Relaxed structures from a DFT study of the gas-phase ligand exchange MoCl5 + AlH3 → MoHCl4 + AlH2Cl

They can include metastable forms and fragments. Learned potentials proposed many of the starting structures.

A free molecule (5 Cl and 1 Mo atoms, doublet), relaxed in ωB97X-D3(BJ):
6
pbc="F F F"
Mo -0.038 0.049 -0.01
Cl 1.76 0.965 -1.065
Cl 1.192 0.023 1.848
Cl -1.575 -1.199 1.116
Cl -1.369 1.745 -0.362
Cl 0.031 -1.583 -1.526

A free molecule (4 Cl, 1 H and 1 Mo atoms, doublet), relaxed in ωB97X-D3(BJ):
6
pbc="F F F"
Mo -0.079 -0.02 0.067
Cl 1.475 -1.638 0.347
Cl -0.097 0.796 2.121
Cl -1.796 -1.292 -0.496
Cl -0.645 1.856 -1.058
H 1.142 0.298 -0.981

The products' complex (1 Al, 5 Cl, 3 H and 1 Mo atoms, doublet), relaxed in ωB97X-D3(BJ):
10
pbc="F F F"
Mo 0.75 -0.696 0.784
Cl 2.972 -0.427 0.709
Cl -0.522 -2.385 -0.04
Cl 0.407 -0.884 2.952
Cl -1.129 2.759 -0.981
Cl 0.875 -0.046 -1.815
Al -1.09 0.68 -1.206
H -0.715 0.19 0.534
H 0.792 0.948 0.713
H -2.34 -0.14 -1.65

The products' complex (1 Al, 5 Cl, 3 H and 1 Mo atoms, doublet), relaxed in ωB97X-V:
10
pbc="F F F"
Mo 0.746 -0.699 0.762
Cl 2.973 -0.399 0.711
Cl -0.509 -2.427 -0.025
Cl 0.409 -0.87 2.939
Cl -1.102 2.779 -0.977
Cl 0.871 -0.071 -1.804
Al -1.087 0.697 -1.19
H -0.732 0.156 0.531
H 0.774 0.946 0.701
H -2.342 -0.111 -1.648

The products' complex (1 Al, 5 Cl, 3 H and 1 Mo atoms, doublet), relaxed in ωB97X-D3(BJ):
10
pbc="F F F"
Mo 0.341 -0.552 1.013
Cl 0.627 1.62 1.6
Cl 2.335 -1.051 1.853
Cl -1.062 -1.337 2.534
Cl -1.956 0.081 -0.062
Cl 0.534 -2.248 -0.479
Al -0.595 0.866 -1.588
H -0.475 -0.057 -2.854
H -0.412 2.426 -1.519
H 0.664 0.252 -0.497

The products' complex (1 Al, 5 Cl, 3 H and 1 Mo atoms, doublet), relaxed in ωB97X-V:
10
pbc="F F F"
Mo 0.301 -0.624 1.026
Cl 1.314 1.369 1.439
Cl 2.096 -1.706 1.774
Cl -1.142 -0.874 2.691
Cl -1.85 0.697 0.098
Cl -0.16 -2.344 -0.387
Al -0.526 1.005 -1.618
H -0.802 0.032 -2.822
H 0.158 2.42 -1.653
H 0.612 0.025 -0.548
